Relaxed surfaces of InAuPd2 (I4/mmm)

Miller indices refer to the conventional cell with roughly a = 4.1 Å, c = 7.8 Å. A slab's termination, or an adsorbate's site, needn't be the most stable one. Unless it was free, the lattice is the bulk crystal's, which may come from another functional.

A (112) slab (7 Au, 7 In and 14 Pd atoms), relaxed in r2SCAN:
28
Lattice="4.8197 0 0 0 5.9197 0 0 0 28.3557" pbc="T T F"
Au 1.854 0 7.119
In 1.831 2.96 7.117
Pd 4.244 1.48 7.264
Pd 4.244 4.439 7.264
In 0.037 0 9.515
Pd 2.426 1.476 9.512
Au 0.03 2.96 9.532
Pd 2.426 4.444 9.512
Au 3.02 0 11.848
Pd 0.608 1.48 11.848
In 3.016 2.96 11.828
Pd 0.608 4.44 11.848
In 1.184 0 14.178
Pd 3.594 1.487 14.178
Au 1.184 2.96 14.178
Pd 3.594 4.433 14.178
Au 4.168 0 16.508
Pd 1.76 1.48 16.508
In 4.173 2.96 16.527
Pd 1.76 4.44 16.508
In 2.331 0 18.84
Pd 4.762 1.476 18.844
Au 2.339 2.96 18.824
Pd 4.762 4.444 18.844
Pd 2.944 1.48 21.092
Pd 2.944 4.439 21.092
Au 0.514 0 21.237
In 0.537 2.96 21.239

A (213) slab (14 Au, 14 In and 28 Pd atoms), relaxed in r2SCAN:
56
Lattice="9.3598 0 0 -1.872 9.4558 0 0 0 24.8824" pbc="T T F"
In 0.157 0.005 7.358
Pd 1.06 2.604 7.756
Pd 0.111 7.44 7.773
Au 2.928 0.558 7.909
Au 1.879 5.27 7.947
Pd 3.739 3.211 8.398
Pd 2.833 7.918 8.41
In 5.598 1.115 8.629
In 4.661 5.841 8.608
Pd 5.611 8.482 9.014
Pd 6.475 3.753 9.108
Au 7.42 6.346 9.236
Au 8.322 1.683 9.297
Pd -0.08 4.317 9.719
Pd -0.934 8.984 9.924
In 1.868 2.192 10.24
In 0.937 6.88 10.246
Pd 3.732 0.113 10.615
Pd 2.833 4.869 10.595
Au 4.666 2.761 10.974
Au 3.769 7.508 10.968
Pd 6.551 0.7 11.305
Pd 5.629 5.432 11.293
In 7.491 3.332 11.656
In 6.536 8.048 11.674
Pd -0.016 1.241 12.019
Pd -0.969 5.994 12.028
Au 0.906 3.906 12.358
Au 0.03 8.604 12.525
Pd 2.824 1.813 12.864
Pd 1.905 6.516 12.855
In 3.76 4.462 13.208
In 2.804 9.178 13.227
Pd 5.617 2.354 13.578
Pd 4.667 7.078 13.589
Au 7.502 0.294 13.909
Au 6.527 5.002 13.914
Pd 8.436 2.942 14.268
Pd 7.463 7.641 14.287
In 0.94 0.863 14.642
In -0.001 5.63 14.636
Pd 1.87 3.526 14.959
Pd 1.016 8.193 15.164
Au 3.846 1.371 15.586
Au 2.876 6.165 15.646
Pd 3.821 8.757 15.774
Pd 4.685 4.028 15.868
In 6.569 1.94 16.253
In 5.635 6.669 16.274
Pd 7.462 4.592 16.473
Pd 6.557 9.299 16.484
Au -0.943 7.241 16.935
Au -0.12 2.497 16.974
Pd 1.748 0.451 17.127
Pd 0.825 5.07 17.109
In 2.651 3.049 17.525
